Relaxed structures: amorphous As20Ag18Se62

A learned potential made each cell by melting and quenching, and DFT then relaxed it at 0 K.

A cell of the glass, with its volume free (18 Ag, 20 As and 62 Se atoms), relaxed in r2SCAN+rVV10:
100
Lattice="13.6201 0 0 0 13.6201 0 0 0 13.6201" pbc="T T T"
As 6.224 1.754 0.184
Se 6.58 9.232 0.276
Ag 12.449 10.49 0.443
Se 0.405 7.971 0.493
Se 1.425 12.75 0.875
Se 5.439 13.097 1.079
Ag 6.085 4.104 1.293
Se 2.238 5.204 1.311
Ag 11.218 2.372 1.485
Se 8.879 3.807 1.507
Se 11.234 6.525 1.489
As 3.515 7.299 1.587
Se 5.039 10.459 1.581
Se 10.251 13.41 1.553
Se 11.947 11.955 2.498
Se 13.551 3.167 2.622
Se 5.506 6.322 2.552
As 3.729 3.819 2.651
Ag 12.467 8.588 2.699
Se 9.334 9.682 2.682
Se 9.479 5.752 2.847
Ag 7.633 7.789 2.843
Ag 13.277 0.582 2.852
Se 2.766 1.603 3.074
Se 1.668 10.032 3.076
Se 8.526 13.449 3.218
Ag 6.994 10.783 3.327
Ag 8.331 2.373 3.712
Se 2.531 7.971 3.725
Se 3.186 11.742 3.939
Se 4.664 1.105 4.404
Se 13.133 5.879 4.571
As 0.665 3.816 4.842
Se 3.021 4.731 4.771
Se 6.676 4.026 4.862
Se 9.631 9.978 5.007
Ag 10.288 12.503 5.057
Se 12.158 0.61 5.348
Se 6.145 7.68 5.302
Se 11.851 9.014 5.252
As 10.633 2.431 5.556
Se 6.3 11.229 5.838
As 3.943 10.526 5.916
Se 9.473 6.452 6.049
As 4.332 2.504 6.387
As 7.19 5.741 6.407
Se 1.296 8.492 6.497
As 1.638 13.246 6.668
As 12.475 10.921 6.841
Se 9.081 1.027 6.915
As 13.442 6.578 6.878
As 6.874 9.153 7.095
Se 2.136 1.884 7.261
Se 11.817 3.567 7.31
Se 1.613 5.191 7.706
Se 3.401 12.032 7.728
Se 5.648 0.951 7.825
Ag 9.506 8.454 7.904
Se 7.45 2.424 8.049
Ag 3.573 6.853 8.027
Se 9.882 4.81 8.073
Se 10.485 10.915 8.162
Se 0.291 9.613 8.302
Se 4.961 8.973 8.512
Se 0.14 12.902 8.659
Ag 10.495 0.336 9.003
Se 12.805 1.378 9.035
Se 7.279 11.982 9.34
Se 4.98 4.583 9.447
Se 8.46 6.692 9.623
Ag 0.639 5.345 10.227
Se 12.041 6.81 10.339
Ag 11.128 9.348 10.267
Se 10.197 3.608 10.372
As 7.973 10.078 10.636
Se 8.378 0.044 10.743
Se 2.125 7.865 10.69
As 5.855 6.611 10.808
Ag 1.487 12.445 10.79
Se 1.828 3.031 10.856
Ag 7.751 3.212 11.084
As 10.062 5.866 11.265
Se 5.531 1.733 11.465
As 4.054 3.794 11.537
Se 13.346 10.564 11.535
Se 10.317 12.539 11.545
Se 5.848 9.338 11.642
Se 3.837 12.084 11.575
Se 3.6 6.619 12.051
As 1.56 9.444 12.565
Se 6.884 5.406 12.652
Ag 12.928 5.99 12.796
As 8.732 11.113 12.784
Se 0.158 0.27 12.862
Se 12.474 3.402 12.925
Se 10.204 9.233 12.962
As 1.029 2.555 13.194
As 3.498 13.588 13.289
Se 8.492 1.572 13.36
Ag 8.818 7.048 13.457

A cell of the glass, with its volume free (18 Ag, 20 As and 62 Se atoms), relaxed in r2SCAN+rVV10:
100
Lattice="13.5921 0 0 0 13.5921 0 0 0 13.5921" pbc="T T T"
As 3.059 11.793 0.261
As 6.445 4.582 0.441
Se 2.371 4.689 0.391
Se 11.334 0.951 0.549
Se 5.387 12.439 0.464
As 10.773 7.335 0.55
Se 7.829 0.84 0.725
Se 8.876 4.399 0.671
As 10.32 10.873 0.786
Ag 1.332 8.447 1.098
Ag 4.958 8.321 1.388
Se 0.979 3.142 1.534
Se 8.198 9.897 1.466
As 12.38 4.2 1.674
Se 2.791 6.425 1.889
Se 4.149 1.652 2.243
Se 0.055 10.417 2.401
Se 11.432 9.507 2.545
As 2.026 0.555 3.069
Se 9.549 12.918 3.14
Se 11.644 2.438 3.225
Se 12.817 5.891 3.311
As 7.616 11.414 3.316
Ag 8.158 1.574 3.386
Se 4.388 3.698 3.417
Se 7.057 7.139 3.357
Ag 5.591 13.19 3.383
Se 3.028 12.003 3.56
Se 4.205 8.992 3.801
Ag 1.441 8.64 3.986
Se 8.799 5.881 4.263
Se 6.468 3.281 4.471
As 0.782 4.684 4.719
Se 5.115 7.021 4.745
Se 12.559 13.25 5.031
As 10.881 3.71 5.095
Se 2.265 1.388 5.296
Ag 10.573 9.944 5.299
Se 8.076 10.335 5.333
Se 10.509 7.137 5.459
As 10.179 12.865 5.568
Se 1.664 6.611 5.695
Se 9.568 1.804 5.82
Se 13.115 9.547 5.833
Se 6.505 13.459 5.944
Ag 3.235 12.742 6.024
As 5.493 1.969 6.371
Se 12.805 3.993 6.541
Se 13.577 11.761 6.57
Ag 13.535 1.477 6.713
Se 4.768 10.961 7.003
Se 3.177 9.218 7.229
Se 7.37 4.95 7.342
Se 7.163 8.123 7.486
Se 10.37 6.904 7.779
Se 2.926 3.612 7.948
As 3.858 5.773 7.859
Se 7.04 2.74 8.195
Ag 12.572 8.284 8.154
Ag 7.795 13.084 8.299
Se 2.771 13.355 8.425
Se 10.294 13.564 8.433
As 7.703 10.188 8.702
Se 1.794 6.806 8.943
Se 10.581 3.608 9.213
Se 10.128 9.857 9.162
Se 0.072 1.382 9.321
As 7.21 6.458 9.275
Ag 4.606 2.223 9.472
As 4.274 11.883 9.524
Ag 0.317 12.428 9.455
As 2.753 9.004 9.626
Se 0.477 9.89 9.757
As 12.884 4.888 10.022
Se 4.964 6.029 10.005
As 10.979 11.948 10.012
Se 5.943 13.506 10.03
Ag 2.03 3.073 10.433
Se 11.811 6.964 10.408
As 11.622 1.88 10.507
Se 6.579 9.501 10.661
Ag 8.566 3.545 10.802
Se 1.663 5.763 11.082
Se 2.578 12.912 11.627
Se 6.219 3.418 11.874
Ag 8.056 7.642 11.88
Se 9.331 12.36 11.891
Se 12.757 3.502 11.976
Ag 6.731 11.643 12.033
Ag 13.474 8.97 12.075
Se 3.177 1.484 12.256
As 9.456 1.109 12.543
Se 9.829 5.673 12.502
Se 10.346 9.161 12.595
Ag 5.688 1.15 12.938
Se 13.201 0.076 13.071
Se 5.98 6.729 13.192
Se 3.338 9.57 13.183
Se 13.312 11.316 13.528
Se 13.062 6.909 13.568

A cell of the glass, with its volume free (18 Ag, 20 As and 62 Se atoms), relaxed in r2SCAN+rVV10:
100
Lattice="13.6642 0 0 0 13.6642 0 0 0 13.6642" pbc="T T T"
Se 0.565 1.069 0.147
As 4.955 2.147 0.236
Ag 8.883 11.055 0.171
Se 11.169 7.304 0.38
Se 8.357 0.038 0.459
Se 4.495 6.999 0.471
Se 12.398 3.865 0.594
Se 7.856 8.635 0.581
As 5.434 9.143 0.781
Se 10.359 1.258 0.965
Se 2.558 12.199 1.298
Se 13.095 8.024 1.527
Ag 0.067 12.413 1.902
Ag 4.581 13.627 2.092
Ag 1.337 3.066 2.153
Se 4.885 3.63 2.241
Se 10.377 10.692 2.426
Se 8.798 4.221 2.496
Se 7.146 13.507 2.491
Se 3.048 8.901 2.906
Ag 11.337 4.613 3.043
As 7.83 6.31 3.03
Se 11.423 12.719 2.963
Ag 7.194 2.319 3.242
Se 13.191 6.504 3.395
Se 3.502 2.117 3.457
Se 1.589 5.409 3.478
Se 13.351 1.581 3.667
As 5.365 8.705 3.662
Se 9.868 7.285 3.982
Se 0.27 10.194 4.095
As 2.768 10.971 4.097
As 8.816 10.44 4.34
Se 5.396 10.829 4.758
Se 11.602 2.681 4.95
Se 6.583 5.552 5.045
Ag 12.898 12.221 5.233
Se 1.065 0.606 5.26
Se 8.669 12.671 5.285
Se 5.075 7.338 5.692
Ag 4.558 2.927 5.775
As 9.974 5.561 5.786
Ag 2.336 6.469 5.753
Se 7.13 2.455 5.902
Se 0.751 8.768 5.931
Se 10.516 9.833 5.935
Se 3.094 9.861 6.203
As 13.344 3.815 6.334
Se 12.162 5.95 6.745
Se 4.609 0.03 6.859
Se 11.644 13.384 7.144
Se 2.8 4.149 7.194
As 9.799 11.712 7.281
As 6.83 0.666 7.439
Se 8.684 6.935 7.355
Se 9.786 2.843 7.909
Ag 4.76 11.222 7.906
Ag 0.537 10.208 8.2
Ag 3.204 1.768 8.299
Se 2.435 7.417 8.27
Se 7.272 10.16 8.261
Se 1.598 13.168 8.262
Se 13.273 2.766 8.463
As 7.809 4.204 8.514
Se 11.659 9.108 8.725
Ag 5.388 8.477 8.922
Se 13.008 12.635 9.012
Se 6.223 2.386 9.309
As 3.114 5.332 9.282
Se 10.022 7.191 9.293
Ag 0.091 7.634 9.284
Se 5.462 5.862 9.359
Se 2.644 11.24 9.535
As 11.276 3.768 9.563
As 6.851 12.158 9.804
Ag 10.484 10.943 9.973
Se 9.023 13.105 10.138
Ag 8.054 8.649 10.31
Se 8.749 4.807 10.645
Se 2.358 1.961 10.821
Se 3.646 9.01 10.946
Se 11.412 1.948 11.225
As 7.42 1.691 11.413
Se 0.046 6.222 11.447
Se 7.059 10.635 11.727
Se 0.866 11.489 11.769
Ag 5.587 6.35 11.882
Se 11.924 7.719 11.851
Se 5.705 0.172 11.951
As 3.717 3.451 12.044
As 0.271 3.063 12.368
Se 8.142 7.14 12.429
As 4.699 10.513 12.431
Se 10.98 11.792 12.379
Ag 2.374 7.075 12.471
As 2.243 13.278 12.795
As 10.38 3.154 13.081
Se 6.85 3.362 13.137
Se 12.883 10.922 13.439
Se 2.075 4.417 13.545

A cell of the glass, with its volume free (18 Ag, 20 As and 62 Se atoms), relaxed in r2SCAN+rVV10:
100
Lattice="13.6716 0 0 0 13.6716 0 0 0 13.6716" pbc="T T T"
As 11.706 1.359 0.11
Se 4.349 8.406 0.143
Se 3.738 4.8 0.252
Se 1.908 1.652 0.388
Se 9.86 6.205 0.578
Se 0.585 3.539 0.877
Se 8.049 7.6 0.9
Se 12.164 12.745 0.905
Se 6.039 13.55 1.299
As 6.857 11.135 1.405
As 12.575 9.415 1.51
Se 13.198 7.096 1.603
Se 9.135 11.494 1.961
Se 7.888 1.109 2.082
Se 10.85 2.621 2.091
Se 2.146 4.754 2.142
As 6.562 6.156 2.219
Ag 3.539 1.013 2.589
Se 1.876 12.646 2.627
As 11.124 6.38 2.736
Se 3.092 10.647 2.694
Se 5.048 3.155 3.041
Se 10.419 8.521 3.355
Se 5.583 8.022 3.491
Se 8.212 5.095 3.648
Se 12.225 1.639 3.721
As 6.933 2.152 4.109
As 10.543 13.634 4.214
Se 0.282 4.938 4.409
Se 0.582 9.186 4.699
Se 7.808 10.964 4.698
Se 11.993 11.78 4.721
Se 5.507 0.206 4.787
Se 1.91 1.656 4.911
Se 4.033 10.701 4.863
Ag 0.632 12.994 4.993
Ag 4.521 4.513 5.128
Ag 1.796 6.947 5.065
Se 7.152 8.707 5.118
Ag 11.014 7.298 5.677
Ag 10.153 10.101 5.801
As 1.849 3.942 5.866
As 7.83 5.66 6.041
As 1.926 10.847 6.017
Se 4.122 6.9 6.124
As 3.873 1.338 6.317
Se 9.74 0.778 6.416
Se 10.039 5.132 6.616
Ag 6.722 12.366 6.62
Se 12.983 8.717 6.719
Se 6.563 3.743 6.94
Ag 13.361 6.193 7.096
As 11.703 2.211 7.16
Ag 5.296 9.229 7.235
Ag 12.108 11.439 7.325
Se 3.177 13.157 7.525
Se 13.19 0.303 7.64
Se 0.569 3.948 7.919
Se 8.971 8.852 7.929
Se 2.562 9.509 7.94
Ag 9.475 12.528 8.202
Se 3.671 6.069 8.322
Ag 8.218 2.538 8.491
Se 7.325 10.537 8.452
Se 5.718 13.641 8.755
Se 5.918 6.359 9.069
Se 1.075 10.832 9.259
Se 10.773 2.448 9.358
Ag 5.466 3.621 9.486
Se 0.794 1.065 9.618
Se 11.997 7.952 9.577
As 11.348 5.481 9.703
Se 11.257 11.27 9.76
Se 7.853 0.309 9.877
As 10.015 9.203 10.119
Se 4.965 11.772 10.088
Se 9.045 5.904 10.365
Se 5.881 8.318 10.437
Ag 10.849 0.056 10.669
Se 3.14 3.083 10.716
Ag 13.091 2.831 10.828
Ag 1.319 4.957 11.04
Ag 2.471 12.013 10.987
Se 2.278 7.458 11.167
Ag 13.456 9.511 11.259
Se 0.169 13.3 11.33
Se 7.059 2.754 11.411
Se 12.43 5.055 11.837
As 4.601 6.906 11.938
As 9 4.181 12.051
As 5.796 12.928 12.19
Se 7.088 10.897 12.67
Se 9.625 0.991 12.785
As 3.885 2.578 12.938
Se 6.868 4.649 13.001
Se 3.634 12.601 13.142
Se 11.059 9.485 13.272
As 10.217 11.791 13.46
As 1.974 7.768 13.603
Se 0.93 9.923 13.633

A cell of the glass, with its volume free (18 Ag, 20 As and 62 Se atoms), relaxed in r2SCAN+rVV10:
100
Lattice="13.6983 0 0 0 13.6983 0 0 0 13.6983" pbc="T T T"
Se 12.776 0.163 0.028
Se 11.847 9.938 0.141
As 7.253 11.247 0.19
Se 0.457 2.001 0.665
Se 4.054 3.57 0.844
Ag 7.895 3.914 0.766
Ag 3.469 9.376 0.859
Se 7.858 9.236 1.367
Se 2.601 11.738 1.435
Se 5.109 0.367 1.475
Se 1.092 8.702 1.645
Se 12.41 3.158 1.853
Se 12.104 12.731 1.928
Se 8.756 1.236 1.972
Se 7.55 5.926 2.371
Ag 10.337 9.779 2.416
Se 11.066 7.231 2.471
Ag 2.44 2.26 2.591
Ag 0.331 11.137 2.651
As 6.591 1.737 2.884
Ag 5.564 4.304 3.074
As 4.186 12.516 3.109
Ag 9.661 3.291 3.201
Se 1.151 4.794 3.163
Se 4.948 8.549 3.176
Se 3.089 6.141 3.312
Se 9.594 5.854 3.728
Ag 10.804 0.196 3.91
Se 12.444 2.184 3.939
As 1.554 7.959 3.872
Se 9.513 11.652 4.068
Se 2.585 0.165 4.258
Ag 12.147 8.598 4.36
Se 6.826 9.199 4.441
Ag 6.681 11.756 4.359
Se 3.29 9.465 4.71
Se 6.597 0.545 4.941
Se 12.986 10.935 5.018
Se 3.874 3.166 5.118
Se 12.525 5.853 5.389
As 0.669 4.274 5.6
Se 5.793 5.959 5.707
Se 9.519 3.275 5.955
Se 9.99 1.001 6.319
As 4.28 1.077 6.354
Se 10.082 8.842 6.433
Se 1.222 10.875 6.422
As 10.073 11.274 6.412
Ag 5.554 10.134 6.534
Se 2.093 5.923 6.758
Ag 7.287 4.108 6.982
As 4.232 4.66 7.003
Se 13.047 0.374 7.077
As 11.07 5.254 7.227
Se 7.823 11.519 7.365
Se 5.421 7.563 7.613
Se 4.031 11.913 7.643
Ag 7.777 0.376 7.717
As 0.17 9.101 7.701
Se 2.486 1.952 8.149
Se 5.973 2.078 8.188
Se 12.815 3.935 8.255
As 1.104 0.044 8.731
As 11.852 1.715 8.664
As 7.532 7.377 8.705
As 10.51 8.973 8.854
Se 12.437 10.477 9.018
Se 11.712 6.929 9.161
Se 2.056 8.594 9.298
Se 7.498 5.132 9.482
Ag 1.866 5.932 9.482
Ag 7.26 10.852 9.778
As 4.316 11.17 9.815
Ag 4.264 1.53 10.048
Se 6.068 8.548 10.202
Se 9.276 0.276 10.417
Se 13.536 1.266 10.382
Ag 9.757 5.773 10.584
Se 5.58 12.991 10.783
Ag 5.566 4.247 11.035
Se 2.959 4.369 11.186
Se 11.313 3.719 11.289
As 8.495 2.386 11.397
Se 1.437 9.372 11.433
Se 1.996 11.719 11.368
Se 13.34 4.838 11.812
Se 8.724 10.705 11.936
Se 2.666 0.986 12.002
Se 10.248 12.512 11.984
As 11.338 8.347 12.238
Se 6.514 2.36 12.699
As 3.849 12.78 12.765
As 7.517 8.064 12.886
Se 5.319 10.215 12.919
Se 9.535 6.728 13.028
Se 12.966 6.742 13.142
Se 3.925 7.245 13.07
Se 10.095 2.686 13.19
As 2.6 5.105 13.456
Se 6.021 6.198 13.516

A cell of the glass, with its volume free (18 Ag, 20 As and 62 Se atoms), relaxed in r2SCAN+rVV10:
100
Lattice="13.76 0 0 0 13.76 0 0 0 13.76" pbc="T T T"
Se 12.033 12.669 0.37
As 3.519 2.217 0.505
As 5.697 8.372 0.458
Se 2.418 4.451 0.579
Ag 4.994 5.532 0.562
Se 2.161 9.251 0.814
Se 10.317 0.359 1.081
Se 5.669 3.026 1.185
Ag 8.914 5.787 1.244
As 8.931 11.981 1.194
Se 0.143 1.871 1.331
As 11.282 9.431 1.351
Ag 4.506 12.857 1.571
As 0.187 13.326 1.743
As 12.687 5.824 1.858
Se 7.615 7.983 1.922
Ag 11.53 2.515 2.3
Se 7.067 13.047 2.388
Se 10.882 7.262 2.551
Se 3.251 10.492 2.567
Ag 7.526 1.898 2.804
Se 3.17 0.793 2.945
Se 9.979 10.747 2.988
Se 9.318 3.75 3.079
Se 4.452 6.422 3.08
Se 0.827 6.51 3.193
As 1.374 4.212 3.674
As 6.727 6.523 3.685
Ag 1.848 12.228 3.905
Se 13.084 13.25 4.106
Ag 3.873 8.694 4.366
Se 12.895 3.388 4.469
Se 0.133 9.623 4.51
Se 4.393 3.682 4.707
As 7.237 12.282 4.732
Se 4.403 1.318 4.958
As 0.508 1.427 5.062
Se 5.01 11.564 5.061
Se 6.647 8.43 5.212
Se 9.884 0.592 5.315
Se 9.257 4.253 5.428
Se 7.503 0.877 5.463
Se 12.692 7.952 5.669
Ag 9.804 6.694 5.761
Se 2.394 4.357 5.85
Se 10.673 9.082 6.016
As 1.556 10.513 6.249
Ag 3.258 12.81 6.427
Ag 11.082 2.814 6.622
Se 2.606 8.337 6.684
Se 10.313 12.566 6.874
Se 13.333 1.543 7.244
As 7.329 7.346 7.27
Se 6.633 3.685 7.464
Ag 13.106 12.867 7.788
Se 7.952 9.627 8.026
As 4.424 9.103 8.1
Se 0.227 5.1 8.169
Se 0.13 10.489 8.158
Ag 0.107 7.708 8.282
Se 5.211 6.868 8.355
Se 2.41 0.25 8.512
Se 4.767 0.765 8.468
Ag 10.803 10.14 8.474
Se 11.858 4.431 8.699
As 10.473 6.553 8.676
As 10.35 0.218 8.867
Se 7.999 0.591 8.993
As 4.761 3.164 8.954
As 8.183 3.031 9.218
Ag 1.963 11.671 9.674
Se 5.636 11.572 9.757
Se 11.732 8.081 9.891
Se 8.638 6.096 10.018
Se 3.439 9.431 10.344
Se 7.283 9.903 10.268
Se 10.801 12.052 10.25
Se 13.274 1.868 10.592
Se 1.788 7.703 10.561
Se 6.325 3.268 10.807
Ag 13.201 12.927 10.834
Se 3.189 5.802 10.879
Se 11.044 2.236 11.261
Se 3.153 2.423 11.624
As 5.587 13.201 11.627
As 1.661 4.284 11.995
Se 11.619 5.867 12.239
Se 1.726 12.372 12.214
Se 7.809 13.301 12.324
Ag 8.979 7.051 12.416
Se 6.218 6.878 12.491
Ag 0.829 1.088 12.703
As 11.194 3.604 13.222
Se 8.857 3.929 13.224
Se 9.916 9.393 13.196
Se 4.733 11.49 13.17
Se 6.881 10.411 13.41
Se 0.647 10.576 13.399
Ag 7.314 1.717 13.482
Se 13.407 6.763 13.505
